Relaxed structures: amorphous Y0.9Zr0.1O0.94N0.4 on 4H-SiC

The learned potential PET-MAD made the insulator by melting and quenching. DFT then relaxed each cell, the stacks only partly.

A cell of the glass alone (N17O41Y39Zr4), relaxed in r2SCAN:
101
Lattice="11.7356 -0.1784 -0.1785 -0.1784 11.4673 -0.2941 -0.1785 -0.2941 12.0078" pbc="T T T"
Y 9.699 9.481 -0.367
O 10.897 3.154 -0.22
Y 1.263 8.166 -0.171
O 2.619 3.78 -0.092
O 5.554 7.512 -0.023
N 0.643 6.026 0.121
N 8.08 11.034 0.088
O 5.524 1.748 0.162
Zr 10.534 5.104 0.248
Y 3.803 0.078 0.506
Y 1.074 2.189 0.549
Y 9.691 1.402 0.565
O 2.335 9.849 0.703
N 5.403 4.732 0.896
N 8.283 7.926 0.863
Y 6.621 9.546 1.131
O 2.832 7.118 1.167
O 11.256 8.793 1.191
Y 3.971 3.323 1.934
O 2.586 1.341 2.031
O 4.917 10.86 1.976
O 11.511 1.282 2.141
Y 6.35 6.324 2.139
Y 0.623 10.806 2.123
Y 6.775 1.258 2.211
N 10.745 5.485 2.301
O 8.742 2.312 2.379
Y 1.295 5.979 2.355
Y 9.716 7.583 2.489
Y 3.502 8.705 2.468
O 7.642 11.11 2.927
O 2.148 4.083 3.071
O 5.668 8.271 3.122
N 5.215 2.243 3.375
O 8.055 5.88 3.463
N 2.301 10.167 3.544
Y 9.435 4.09 3.673
O 4.955 5.497 3.868
O 2.554 7.061 3.9
Y 4.102 0.395 4.064
Y 1.043 2.33 4.116
N 11.392 10.934 4.115
Y 9.665 0.798 4.177
O 9.12 8.58 4.337
Y 7.109 10.084 4.742
O 10.826 2.672 4.795
Y 5.912 3.774 4.769
O 7.89 2.975 5.086
Y 2.932 5.261 5.094
Y 5.073 7.316 5.228
Zr 1.364 10.664 5.219
O 5.107 10.884 5.383
N 2.419 1.069 5.498
Y 8.416 6.903 5.537
O 1.481 3.839 5.85
O 9.752 5.066 5.929
N 8.886 -0.213 6.012
O 6.694 8.348 6.105
Y 10.303 9.655 6.085
O 6.661 5.551 6.297
O 4.448 3.802 6.384
Y 11.435 3.896 6.834
N 3.687 6.585 6.79
O 0.833 9.32 6.756
Y 8.151 4.01 6.929
Y 2.865 2.513 7.049
N 9.312 8 7.203
Y 4.724 10.999 7.521
Y 2.107 7.745 7.779
Y 8.846 0.562 7.995
O 9.64 2.748 8.02
Y 5.216 5.266 8.076
O 0.486 6.116 8.073
O 10.432 10.941 8.091
Y 7.435 8.647 8.195
O 3.57 9.373 8.425
N 6.784 10.82 8.436
O 4.04 1.396 8.62
Y 10.45 7.135 8.801
N 1.519 3.13 8.872
N 7.249 4.24 9.072
O 5.996 7.175 9.181
Y 0.232 10.921 9.76
Zr 8.978 3.565 9.872
N 10.304 5.122 9.918
O 4.427 4.162 10.015
Y 0.839 5.016 9.997
O 8.668 7.995 10.002
Zr 2.937 2.391 10.103
O 2.562 7.003 10.147
Y 4.422 8.322 10.149
O -0.132 8.794 10.217
O 8.093 1.845 10.822
Y 6.727 0.045 10.851
N 2.084 0.742 11.019
Y 7.377 6.532 10.969
Y 6.206 3.366 11.238
O 5.084 10.018 11.273
O 11.071 -0.291 11.707
O 8.196 4.56 11.749
Y 3.684 5.512 11.737

A cell of the glass alone (N17O41Y39Zr4), relaxed in r2SCAN:
101
Lattice="12.007 -0.1803 -0.0825 -0.1803 11.6794 0.2549 -0.0825 0.2549 11.651" pbc="T T T"
N 7.84 0.504 0.121
Y 7.113 5.154 0.106
N 2.251 5.325 0.107
Y 10.108 7.586 0.152
N 10.756 9.7 0.322
Y 9.389 2.302 0.484
O 2.493 11.283 0.825
O 5.072 4.719 0.914
O 5.779 8.477 0.872
O 2.479 8.081 1.043
Y 0.91 9.799 1.048
N 8.277 6.772 1.226
Y 0.478 4.648 1.33
Y 4.068 9.724 1.486
Y 2.013 1.408 1.632
O 8.002 3.762 1.794
O 11.131 6.115 1.882
Y 3.557 6.247 1.945
Y 7.56 0.246 2.322
O 9.72 0.898 2.364
Y 10.27 10.329 2.451
Y 6.926 8.102 2.616
Y 5.711 3.419 2.748
Y 9.158 5.426 2.694
O 5.419 10.971 2.729
O 0.277 11.571 2.684
N 3.781 2.112 2.818
N 0.742 2.963 2.771
O -0.156 8.919 2.951
O 8.2 9.874 3.041
O 1.814 5.626 3.056
O 4.565 7.78 3.199
Y 11.485 1.328 3.638
O 2.922 10.522 3.62
Zr 4.69 0.55 3.776
Y 0.246 6.92 3.829
N 6.516 1.609 3.997
Y 2.582 3.685 4.138
O 7.636 6.386 4.052
N 4.661 4.638 4.207
Y 0.864 10.231 4.493
O 10.493 5.629 4.74
Y 4.089 9.153 4.936
O 10.397 10.391 4.922
Y 5.561 6.478 5.038
O 6.282 8.786 4.957
O 1.619 8.229 5.053
Y 8.241 9.681 5.359
N 0.756 0.332 5.579
N 10.441 1.864 5.599
Y 8.148 1.981 5.719
O 4.35 11.278 5.899
Y 8.662 6.099 5.978
N 3.061 2.702 6.128
Y 11.054 3.916 6.196
Zr 10.953 0.011 6.331
O 1.102 5.298 6.442
O 4.032 7.451 6.441
Y 5.117 3.534 6.493
O 8.907 3.961 6.504
O 7.99 11.489 6.481
O 8.771 8.137 6.742
Y 2.646 0.581 6.764
N 6.405 5.486 6.84
Y 1.956 7.331 7.003
N 6.652 2.197 7.589
Y 6.003 11.664 7.605
O 1.654 9.525 7.677
Y 2.081 3.742 7.759
O 11.807 3.535 8.366
Y 7.647 4.303 8.432
O 9.338 5.845 8.375
Y 4.953 6.483 8.443
O 1.98 1.604 8.619
O 3.966 4.391 8.605
O 3.972 11.593 8.57
Y 7.945 7.657 8.72
N 10.932 11.403 8.723
O 5.74 8.754 8.848
Y 3.492 9.498 9.116
Y 0.032 9.593 9.149
N 2.885 7.28 9.184
O 7.091 11.479 9.53
Y 0.036 1.822 9.578
Y 10.996 5.23 9.597
N 6.734 6.031 9.71
Zr 6.77 1.591 10.23
N 11.74 7.271 10.173
Y 3.329 0.705 10.293
O 8.589 8.964 10.29
O 7.841 3.319 10.471
O 1.639 9.765 10.484
Y 9.379 11.179 10.509
Y 6.405 9.669 10.745
O 4.912 2.135 10.758
Y 3.646 4.086 10.939
Zr 1.759 7.362 10.851
O 10.576 1.297 10.954
O 4.412 10.518 10.965
O 2.027 2.514 11.212
O 10.678 4.274 11.476

A cell of the glass alone (N17O41Y39Zr4), relaxed in r2SCAN:
101
Lattice="11.2723 0.016 0.0461 0.016 11.9283 -0.069 0.0461 -0.069 11.5652" pbc="T T T"
N 2.225 1.105 0.128
O 0.903 3.64 0.101
O 6.858 4.766 0.313
O 5.028 11.039 0.28
O 8.201 11.04 0.465
O 1.776 6.762 0.556
O 2.24 9.738 0.633
O 10.281 9.125 0.707
O 10.007 6.021 1.029
Y 5.512 2.867 1.226
Y 8.838 4.118 1.247
N 9.898 1.343 1.413
Y 5.532 6.095 1.494
Y 3.183 11.654 1.616
Y 0.686 1.978 1.716
Y 0.698 5.209 1.797
Y 8.867 7.795 1.834
Y 10.112 11.01 1.845
Y 6.576 10.821 2.049
Y 2.356 8.126 2.171
O 4.418 1.45 2.449
O 7.416 2.926 2.526
O 1.002 11.843 2.547
O 7.178 8.924 2.744
O 7.374 6.102 2.779
O 4.225 7.419 2.933
O 10.398 3.817 2.986
O 4.84 4.522 3.023
O 4.615 10.529 3.007
O 1.854 3.44 3.142
O 8.495 11.567 3.355
N 1.348 6.558 3.535
Y 9.081 1.807 3.575
O 10.042 9.19 3.561
Y 3.637 2.508 4.149
O 1.932 9.532 4.096
Y 6.849 4.261 4.17
Y 3.359 5.789 4.342
Y 6.65 7.492 4.456
Y 4.028 9.272 4.568
O 11.012 1.599 4.728
Y 0.964 11.682 4.715
Y 0.353 8.101 4.773
Y 0.402 3.623 4.906
Zr 8.916 10.296 5.001
O 8.162 2.89 5.338
O 2.789 0.803 5.384
O 5.354 3.096 5.375
N 4.668 7.095 5.661
O 2.577 4.081 5.809
N 7.594 5.895 5.798
N 7.725 8.87 5.867
O 7.807 11.806 6.147
N 10.602 10.631 6.189
O 10.411 7.347 6.488
O 4.564 10.071 6.486
Y 6.527 1.792 6.692
O 1.705 7.872 6.71
Y 8.777 4.178 7.038
Y 5.66 5.519 7.127
Zr 8.517 7.331 7.099
N 10.935 4.175 7.17
Y 3.469 0.007 7.318
Y 6.713 10.254 7.467
Y 0.715 6.065 7.735
Y 3.695 8.283 7.661
Y 9.411 0.459 7.783
Zr 3.127 3.418 7.761
Y 0.32 9.303 7.803
O 5.495 0.353 8.025
O 7.998 2.417 8.121
O 5.188 3.514 8.089
O 2.08 10.611 8.121
N 7.663 5.735 8.622
O 7.913 8.623 8.605
N 4.701 6.597 8.704
N 2.641 1.719 8.768
N 2.102 4.541 9.071
O 5.349 9.569 9.222
N 8.091 11.421 9.185
N 10.824 7.196 9.323
Y 11.154 3.313 9.439
N 10.711 1.198 9.459
O 2.503 8.133 9.631
Y 6.886 3.734 9.84
Y 6.411 7.466 9.778
O 11.125 10.128 9.828
Y 1.232 0.029 9.874
Y 6.092 11.87 10.063
Y 3.317 6.001 10.361
Y 9.271 6.039 10.366
Y 8.976 9.649 10.374
N 9.215 3.689 10.562
Zr 2.67 2.852 10.784
Y 0.684 8.259 10.922
Y 3.982 9.27 10.89
Y 8.981 1.216 10.969
O 6.685 1.814 11.077
O 8.04 7.686 11.337
N 4.168 4.045 11.457
O 4.863 7.414 11.505

A cell of the glass alone (N17O41Y39Zr4), relaxed in r2SCAN:
101
Lattice="11.6522 0.2515 0.0797 0.2515 11.6414 -0.5236 0.0797 -0.5236 11.9244" pbc="T T T"
Y 3.572 8.766 -0.353
Y 9.329 9.329 -0.037
Y 6.294 11.23 0.112
O 8.14 7.414 0.224
Y 0.171 3.381 0.335
O 7.366 1.344 0.463
O 1.838 4.871 0.526
Y 6.72 3.406 0.572
Y 0.604 11.056 0.732
Y 3.274 1.268 0.824
O 1.075 1.433 1.015
O 2.322 7.59 1.033
O 5.239 9.391 1.005
O 2.681 10.607 1.045
Y 9.596 6.032 1.463
N 10.901 8.067 1.512
Y 3.506 5.825 1.604
O 8.003 10.012 1.745
Y 6.742 8.041 1.803
N 7.856 4.556 2.116
O 10.834 4.381 2.159
N 4.865 0.63 2.468
O 11.145 10.952 2.676
O 5.261 6.677 2.814
Y 3.956 10.399 2.759
Y 1.214 7.839 2.906
Y 9.871 9.152 3.184
Y 9.335 3.317 3.268
Y 7.243 11.514 3.315
O 8.228 7.567 3.435
N 2.487 6.162 3.584
Y 6.781 5.348 3.882
N 8.33 1.51 4.05
O 2.655 9.016 4.108
O 5.605 9.505 4.207
Y 4.455 1.97 4.302
O 11.217 2.425 4.683
N 5.693 3.696 4.843
Y 4.147 7.395 4.768
O 11.448 8.574 4.757
O 8.712 10.454 4.789
Y 10.122 0.509 4.894
O 3.139 0.177 5.088
O 8.613 4.417 5.19
Zr 1.95 5.03 5.16
Y 7.388 8.568 5.323
N 2.86 3.225 5.371
O 5.933 0.78 5.68
Y 1.431 1.566 5.668
O 6.224 6.728 5.685
O 11.654 5.437 5.818
Y 7.285 2.569 5.869
Y 1.433 9.603 5.981
Y 4.825 10.849 6.069
O 0.135 -0.183 6.254
Y 10.429 3.695 6.373
N 3.217 6.019 6.447
Y 10.849 7.311 6.426
O 8.805 7.712 6.735
Y 4.543 4.186 6.766
O 9.252 1.657 6.991
O 3.38 9.278 6.97
O 6.68 9.877 7.038
Y 7.809 5.698 7.103
Y 8.344 11.4 7.093
O 0.432 2.516 7.445
O 0.721 8.027 7.497
N 6.704 3.88 7.782
O 1.387 10.757 8.237
N 9.645 4.751 8.266
Y 2.656 7.139 8.348
O 10.013 10.873 8.349
O 3.991 0.137 8.461
Y 11.254 0.919 8.454
Y 6.615 8.72 8.942
O 4.21 3.614 9.025
O 7.211 6.65 9.046
Zr 3.296 10.163 9.004
Zr 8.359 2.943 9.115
N 7.293 1.053 9.232
Y 11.695 4.148 9.342
N 4.491 8.416 9.363
Y 11.627 9.506 9.38
O 1.714 5.503 9.624
Y 5.126 1.495 9.689
Y 5.865 5.075 9.796
N 10.112 2.077 10.056
Y 9.096 5.955 10.236
O 1.518 2.663 10.348
O 10.542 7.74 10.293
N 1.919 8.914 10.278
O 7.749 9.731 10.573
O 4.555 11.212 10.614
Zr 3.05 3.884 10.742
N 7.514 3.999 10.678
Y 8.89 0.279 10.813
O 10.692 10.529 11.248
O 4.276 5.698 11.323
N 10.807 5.01 11.359
Y 0.639 6.451 11.494
N 4.446 2.613 11.78

A cell of the glass alone (N17O41Y39Zr4), relaxed in r2SCAN:
101
Lattice="11.5283 -0.228 0.0321 -0.228 11.7151 -0.0159 0.0321 -0.0159 11.612" pbc="T T T"
O 8.776 1.606 0.322
Y 4.298 8.513 0.303
O 8.806 10.004 0.321
O 0.263 10.322 0.646
Y 9.903 6.323 0.705
Y 6.178 5.712 0.912
Y 7.308 11.503 1.039
Y 2.892 3.711 1.095
O 2.649 6.866 1.127
Y 4.31 0.206 1.165
N 10.31 4.205 1.515
Y 1.218 8.611 1.683
N 0.052 0.926 2.003
O 4.622 4.629 2
N 7.992 6.281 1.996
N 3.133 9.965 1.974
N 3.07 1.754 2.068
Y 10.146 10.429 2.244
N 5.338 7.661 2.338
Y 9.764 1.982 2.367
O 11.191 6.849 2.425
N 5.729 11.486 2.609
O 7.55 2.823 2.842
O 2.05 4.491 2.923
Y 1.769 0.068 3.083
Y 3.589 6.229 3.145
Y 0.005 5.04 3.238
N 8.825 0.094 3.293
Zr 7.136 7.565 3.333
Y 8.332 4.665 3.521
O 8.908 8.811 3.465
Y 4.802 9.778 3.474
N 0.387 9.853 3.716
Y 6.721 1.287 4.057
Y 3.247 2.973 4.123
O 10.435 3.015 4.358
Y 10.652 7.759 4.36
O 1.584 7.177 4.644
O 9.984 5.627 4.73
N 6.905 6.017 4.738
O 1.9 1.401 4.92
O 6.603 8.986 5.048
Y 8.413 10.433 5.023
O 3.741 10.586 5.238
N 3.609 5.033 5.261
Y 11.25 1.287 5.442
O 4.919 2.235 5.4
Y 1.994 9.324 5.419
O 6.997 -0.025 5.909
Y 5.774 4.468 5.923
O 7.704 3.148 6.036
Zr 2.284 6.123 6.337
N 9.699 8.511 6.33
Y 9.827 4.101 6.396
Y 7.746 7.354 6.438
O 10.057 -0.196 6.558
Y 3.243 0.761 6.645
O 3.195 7.933 6.817
Y 5.53 10.034 6.876
O 1.152 10.691 6.904
O 0.342 5.498 7.001
N 11.081 2.405 7.286
Zr 10.678 9.811 7.442
Y 7.249 1.504 7.465
O 8.745 5.722 7.671
O 2.768 2.525 7.868
O 5.663 5.13 8.069
N 6.461 8.19 8.091
N 3.898 11.042 8.104
O 2.79 5.571 8.349
Y 0.971 3.799 8.559
Y 10.604 6.558 8.567
Y 4.386 7.232 8.64
O 6.621 11.191 8.632
O 0.142 8.695 8.673
Y 10.449 0.851 8.799
Y 4.116 3.74 8.926
O 5.67 2.023 9.008
O 9.36 10.265 8.96
O 8.647 2.087 9.084
Y 2.103 10.066 9.101
Y 7.339 6.054 9.39
Zr 5.166 0.001 9.734
O 0.234 11.278 9.664
Y 7.466 9.408 9.756
N 11.291 5.03 10.005
O 8.976 7.463 10.103
N 3.034 8.242 10.084
O 0.16 2.256 10.243
O 2.847 4.179 10.619
Y 7.252 2.471 10.708
Y 1.777 6.451 10.686
O 5.664 6.862 10.731
Y 10.597 9.286 10.659
O 3.248 -0.067 10.75
Y 10.215 3.414 11.037
O 7.616 4.586 11.004
O 5.723 10.16 11.069
Y 1.115 0.625 11.514
O 5.958 1.039 11.544
O 0.134 7.735 11.453

A cell of the glass alone (N17O41Y39Zr4), relaxed in r2SCAN:
101
Lattice="11.4236 0.2856 0.0726 0.2856 11.5789 -0.0363 0.0726 -0.0363 11.7098" pbc="T T T"
O 9.033 5.127 0.083
Y 10.843 6.281 0.076
Zr 7.888 8.594 0.072
Y 8.563 0.745 0.18
O 6.255 4.629 0.515
Y 0.322 2.26 0.715
O 7.825 10.431 0.809
Y 1.684 8.73 0.906
O 9.045 7.536 1.318
O 9.867 1.926 1.387
O 0.418 4.291 1.394
Y 2.455 5.215 1.372
Y 5.595 2.634 1.468
Y 3.672 11.536 1.477
O 11.418 10.1 1.794
Y 7.745 5.536 1.928
O 0.501 6.885 1.94
O 7.362 1.37 2.029
O 1.619 1.149 2.074
Y 5.076 8.254 2.17
O 3.739 3.83 2.412
N 3.492 6.832 2.394
Y 10.288 8.614 2.934
N 2.85 9.805 2.868
Y 7.114 11.185 3.1
N 4.667 0.889 3.197
N 6.447 6.817 3.205
Y 8.805 2.291 3.346
Y 0.874 11.016 3.3
O 6.501 3.697 3.448
O 9.138 4.492 3.361
Y 11.132 5.391 3.462
Y 2.78 2.361 3.734
O 8.674 9.804 3.748
Y 4.837 5.353 3.783
O 5.818 9.552 3.981
O 10.386 0.989 4.176
Y 2.299 7.837 4.199
O 0.982 3.569 4.358
O 9.398 7.028 4.456
Y 4.028 10.683 4.667
O 0.773 6.395 4.751
Y 7.377 8.171 4.768
N 7.725 0.793 5.042
Y 5.771 2.107 5.003
N 11.42 9.736 4.972
O 1.894 0.623 5.141
O 3.587 6.342 5.324
Y 8.185 5.084 5.471
Zr 9.569 10.963 5.473
N 3.834 3.239 5.625
Y 11.412 2.248 5.699
Y 2.044 4.858 6.047
O 9.697 3.595 6.053
N 2.988 9.136 6.087
O 4.79 0.373 6.215
O 6.447 6.546 6.307
Y 10.728 7.651 6.282
O 6.872 3.493 6.447
O 8.419 9.509 6.503
Zr 1.215 10.055 6.755
N 10.282 0.586 7.066
Y 3.035 1.44 7.106
Y 4.246 7.549 7.128
Y 8.409 2.047 7.236
O 9.175 6.207 7.228
O 0.552 5.925 7.26
Y 5.132 4.349 7.522
Y 6.416 10.784 7.454
N 0.935 2.791 7.603
N 0.305 8.661 7.895
O 3.19 5.379 7.95
O 5.929 8.688 8.102
Y 10.667 4.679 8.156
N 1.765 11.508 8.223
Y 7.515 7.155 8.277
O 7.089 0.862 8.43
O 4.106 2.706 8.673
Zr 11.303 1.386 8.812
O 9.433 2.989 9.036
Y 1.488 6.922 9.02
N 4.868 11.205 9.141
N 6.504 5.318 9.21
O 3.627 7.589 9.333
Y 2.199 3.764 9.551
Y 10.661 9.646 9.716
Y 5.518 1.47 9.842
N 0.426 5.096 9.916
O 8.738 8.488 9.927
Y 4.806 9.171 10.124
Y 2.658 0.123 10.183
O 10.543 11.782 10.289
O 1.213 1.884 10.439
Y 7.922 4.001 10.465
O 0.442 7.962 10.841
Y 5.166 5.92 10.875
O 3.285 4.895 11.129
O 7.138 2.105 11.201
N 3.206 10.013 11.517
O 4.251 1.395 11.72
N 6.053 7.925 11.701

A periodic stack with two interfaces, and hydrogen caps where the channel is cut (C120H24N20O44Si120Y36Zr4), relaxed in r2SCAN:
368
Lattice="9.2284 5.328 0 -9.2284 5.328 0 0 0 46.9112" pbc="T T T"
Si -0.036 0.044 0.04
Si 4.572 2.658 0.023
Si 0.025 5.378 0.057
Si -1.567 2.661 0.161
Si -1.539 8.036 0.396
C 3.01 1.79 0.535
C -4.6 4.438 0.453
C 6.125 7.017 0.55
C 3.066 7.093 0.539
C 4.583 4.412 0.627
C -7.688 4.473 0.559
C -3.087 7.11 0.629
C -0.028 1.784 0.699
C -1.515 4.464 0.668
C 1.527 4.464 0.652
C 7.707 4.46 0.736
C 0.009 7.142 0.653
Si -4.614 4.433 2.42
Si 0.005 1.777 2.542
Si 3.054 1.778 2.462
Si -1.536 4.442 2.53
Si 1.539 4.437 2.513
Si 4.604 4.442 2.502
Si -7.677 4.45 2.475
Si 3.082 7.105 2.46
Si 6.134 7.078 2.469
Si 7.694 4.455 2.589
Si -3.083 7.101 2.554
Si 0.01 7.109 2.568
C -1.538 0.888 3.142
C 1.538 0.888 3.142
C -6.152 3.552 3.142
C -3.076 3.552 3.142
C 0 3.552 3.142
C 3.076 3.552 3.142
C 6.152 3.552 3.142
C -4.614 6.216 3.142
C -1.538 6.216 3.142
C 1.538 6.216 3.142
C 4.614 6.216 3.142
C 0 8.88 3.142
Si -1.538 0.888 5.036
Si 1.538 0.888 5.036
Si -6.152 3.552 5.036
Si -3.076 3.552 5.036
Si 0 3.552 5.036
Si 3.076 3.552 5.036
Si 6.152 3.552 5.036
Si -4.614 6.216 5.036
Si -1.538 6.216 5.036
Si 1.538 6.216 5.036
Si 4.614 6.216 5.036
Si 0 8.88 5.036
C -3.076 1.776 5.666
C 0 1.776 5.666
C 3.076 1.776 5.666
C -7.69 4.44 5.666
C -4.614 4.44 5.666
C -1.538 4.44 5.666
C 1.538 4.44 5.666
C 4.614 4.44 5.666
C 7.69 4.44 5.666
C -3.076 7.104 5.666
C 0 7.104 5.666
C 3.076 7.104 5.666
Si -3.076 1.776 7.554
Si 0 1.776 7.554
Si 3.076 1.776 7.554
Si -7.69 4.44 7.554
Si -4.614 4.44 7.554
Si -1.538 4.44 7.554
Si 1.538 4.44 7.554
Si 4.614 4.44 7.554
Si 7.69 4.44 7.554
Si -3.076 7.104 7.554
Si 0 7.104 7.554
Si 3.076 7.104 7.554
C 0 0 8.178
C -4.614 2.664 8.178
C -1.538 2.664 8.178
C 1.538 2.664 8.178
C 4.614 2.664 8.178
C -6.152 5.328 8.178
C -3.076 5.328 8.178
C 0 5.328 8.178
C 3.076 5.328 8.178
C 6.152 5.328 8.178
C -1.538 7.992 8.178
C 1.538 7.992 8.178
Si 0 0 10.071
Si -4.614 2.664 10.071
Si -1.538 2.664 10.071
Si 1.538 2.664 10.071
Si 4.614 2.664 10.071
Si -6.152 5.328 10.071
Si -3.076 5.328 10.071
Si 0 5.328 10.071
Si 3.076 5.328 10.071
Si 6.152 5.328 10.071
Si -1.538 7.992 10.071
Si 1.538 7.992 10.071
C -3.076 1.776 10.702
C 0 1.776 10.702
C 3.076 1.776 10.702
C -7.69 4.44 10.702
C -4.614 4.44 10.702
C -1.538 4.44 10.702
C 1.538 4.44 10.702
C 4.614 4.44 10.702
C 7.69 4.44 10.702
C -3.076 7.104 10.702
C 0 7.104 10.702
C 3.076 7.104 10.702
H -3.076 1.776 11.772
H 0 1.776 11.772
H 3.076 1.776 11.772
H -7.69 4.44 11.772
H -4.614 4.44 11.772
H -1.538 4.44 11.772
H 1.538 4.44 11.772
H 4.614 4.44 11.772
H 7.69 4.44 11.772
H -3.076 7.104 11.772
H 0 7.104 11.772
H 3.076 7.104 11.772
H -3.076 1.776 15.632
H 0 1.776 15.632
H 3.076 1.776 15.632
H -7.69 4.44 15.632
H -4.614 4.44 15.632
H -1.538 4.44 15.632
H 1.538 4.44 15.632
H 4.614 4.44 15.632
H 7.69 4.44 15.632
H -3.076 7.104 15.632
H 0 7.104 15.632
H 3.076 7.104 15.632
C -3.076 1.776 16.702
C 0 1.776 16.702
C 3.076 1.776 16.702
C -7.69 4.44 16.702
C -4.614 4.44 16.702
C -1.538 4.44 16.702
C 1.538 4.44 16.702
C 4.614 4.44 16.702
C 7.69 4.44 16.702
C -3.076 7.104 16.702
C 0 7.104 16.702
C 3.076 7.104 16.702
Si 0 0 17.333
Si -4.614 2.664 17.333
Si -1.538 2.664 17.333
Si 1.538 2.664 17.333
Si 4.614 2.664 17.333
Si -6.152 5.328 17.333
Si -3.076 5.328 17.333
Si 0 5.328 17.333
Si 3.076 5.328 17.333
Si 6.152 5.328 17.333
Si -1.538 7.992 17.333
Si 1.538 7.992 17.333
C 0 0 19.227
C -4.614 2.664 19.227
C -1.538 2.664 19.227
C 1.538 2.664 19.227
C 4.614 2.664 19.227
C -6.152 5.328 19.227
C -3.076 5.328 19.227
C 0 5.328 19.227
C 3.076 5.328 19.227
C 6.152 5.328 19.227
C -1.538 7.992 19.227
C 1.538 7.992 19.227
Si -3.076 1.776 19.85
Si 0 1.776 19.85
Si 3.076 1.776 19.85
Si -7.69 4.44 19.85
Si -4.614 4.44 19.85
Si -1.538 4.44 19.85
Si 1.538 4.44 19.85
Si 4.614 4.44 19.85
Si 7.69 4.44 19.85
Si -3.076 7.104 19.85
Si 0 7.104 19.85
Si 3.076 7.104 19.85
C -3.076 1.776 21.738
C 0 1.776 21.738
C 3.076 1.776 21.738
C -7.69 4.44 21.738
C -4.614 4.44 21.738
C -1.538 4.44 21.738
C 1.538 4.44 21.738
C 4.614 4.44 21.738
C 7.69 4.44 21.738
C -3.076 7.104 21.738
C 0 7.104 21.738
C 3.076 7.104 21.738
Si -1.538 0.888 22.369
Si 1.538 0.888 22.369
Si -6.152 3.552 22.369
Si -3.076 3.552 22.369
Si 0 3.552 22.369
Si 3.076 3.552 22.369
Si 6.152 3.552 22.369
Si -4.614 6.216 22.369
Si -1.538 6.216 22.369
Si 1.538 6.216 22.369
Si 4.614 6.216 22.369
Si 0 8.88 22.369
C -1.538 0.888 24.262
C 1.538 0.888 24.262
C -6.152 3.552 24.262
C -3.076 3.552 24.262
C 0 3.552 24.262
C 3.076 3.552 24.262
C 6.152 3.552 24.262
C -4.614 6.216 24.262
C -1.538 6.216 24.262
C 1.538 6.216 24.262
C 4.614 6.216 24.262
C 0 8.88 24.262
Si -3.082 1.779 24.916
Si -0.008 1.771 24.858
Si -7.681 4.437 24.882
Si -4.612 4.436 24.942
Si 1.531 4.449 24.862
Si 4.623 4.442 24.87
Si -6.143 7.091 24.852
Si -3.07 7.099 24.915
Si 0.001 7.091 24.925
Si 3.08 7.102 24.894
Si -1.538 9.765 24.892
Si -1.54 4.445 24.953
C -7.664 4.449 26.749
C 4.624 4.428 26.727
C -0.002 1.753 26.791
C 1.54 4.436 26.79
C -6.134 7.078 26.778
C -3.069 7.098 26.807
C 0.025 7.076 26.828
C 3.069 7.081 26.769
C 6.141 7.092 26.798
C -1.533 9.77 26.771
C -4.613 4.437 26.859
C -1.523 4.433 26.858
Si 1.548 2.649 27.025
Si 4.628 2.682 27.381
Si 3.114 5.3 27.36
Si 6.136 5.314 27.394
Si -1.514 7.988 27.39
Si 1.562 8.021 27.381
Si 0.027 10.611 27.379
Si -1.559 2.644 27.5
Si -6.157 5.31 27.482
Si 4.588 7.958 27.464
Si -3.055 5.33 27.558
Si 0.013 5.291 27.604
O 4.465 2.718 28.995
O 3.132 5.216 28.988
O 6.044 5.167 29.031
O -1.44 8.054 29.017
O 1.695 8.206 29.004
O 0.09 10.548 29.002
O 4.505 7.885 29.083
N -1.518 2.52 29.173
O -6.239 5.454 29.153
N 0.196 5.247 29.339
N -3.043 5.389 29.276
Y 1.873 6.471 30.23
Y -3.208 3.365 30.328
Y 7.646 4.569 30.288
Y 0.08 2.848 30.475
Y 4.484 4.363 30.544
Y -4.701 6.444 30.481
Y -1.394 6.456 30.504
Y -7.7 4.497 30.643
O -2.962 8.031 31.238
O 0.311 7.969 31.328
O -0.055 0.661 31.437
O 3.325 2.621 31.722
O 3.276 5.782 31.719
O -4.051 4.87 31.941
N -1.369 3.338 32.041
O 6.147 5.354 31.987
O -6.963 4.101 32.782
Y -1.543 1.181 32.948
Y -2.553 8.385 33.343
Y -2.527 4.631 33.368
Y 4.176 6.095 33.588
N -1.201 6.481 33.629
Y 0.635 7.989 33.567
Y 3.263 2.473 33.865
N -0.995 9.824 34.092
N -3.704 2.587 34.36
O 4.869 4.049 34.446
Y -5.566 4.153 34.404
O -4.655 6.199 34.638
N 2.131 6.383 34.569
Y 0.647 4.722 34.952
N 1.444 2.513 35.131
Y 0.345 0.206 35.653
O 1.853 9.236 35.893
Zr 5.914 4.673 36.273
Y -3.396 2.611 36.607
O -4.748 4.26 36.71
Y -3.933 6.321 36.782
Y 2.449 6.688 36.805
N 1.134 4.924 37.105
N 7.761 4.958 37.078
N 4.688 6.056 37.154
O -3.582 8.399 37.299
O -1.899 6.203 37.352
O -1.519 2.842 37.605
O 1.123 0.85 37.687
Y 1.988 2.91 37.701
Y -6.557 4.554 37.959
Y -1.482 8.177 38.342
Y -0.729 4.769 38.475
O -5.458 6.454 38.452
Y -0.817 0.985 38.648
N 2.84 7.81 38.906
O 3.292 3.971 39.42
Y 4.293 6.043 39.502
O 0.503 3.075 39.643
O -0.271 6.634 39.817
O -0.153 9.59 39.777
O 6.558 6.283 40.189
N -2.75 8.022 40.188
O -2.121 4.637 40.313
Y -4.899 7.476 40.351
Y 1.465 7.779 40.648
Zr 1.822 4.079 41.054
Zr -1.907 6.486 41.229
Y -1.451 2.793 41.294
Y 7.585 4.448 41.295
O 2.69 5.963 41.377
N 2.875 2.72 41.941
O 0.133 4.205 42.323
O -3.605 6.398 42.45
O -0.908 0.753 42.52
O 2.23 8.613 42.531
O -1.144 7.943 42.562
O -2.377 3.272 43.075
Y -4.157 4.482 43.895
Y 2.874 6.887 43.949
Y 1.191 9.886 43.98
Y 2.883 2.397 44.143
Zr -0.477 4.022 44.298
Y 7.008 6.442 44.268
Y -2.663 7.634 44.291
N -6.234 5.451 44.915
N 4.638 7.789 44.95
N -2.704 5.521 45.13
N 1.055 2.924 45.154
N 6.4 4.548 45.187
O 3.041 5.145 45.213
O 1.461 8.065 45.227
O 8.994 5.452 45.341
O 0.092 5.592 45.335
O -4.584 7.85 45.305
O -1.595 2.753 45.451
Si -6.162 5.363 46.669
Si 4.625 7.926 46.679
Si 1.397 2.729 46.845
Si 6.15 5.115 46.804
Si -2.997 5.336 46.804
Si 3.059 5.281 46.843
Si 1.541 8.031 46.881
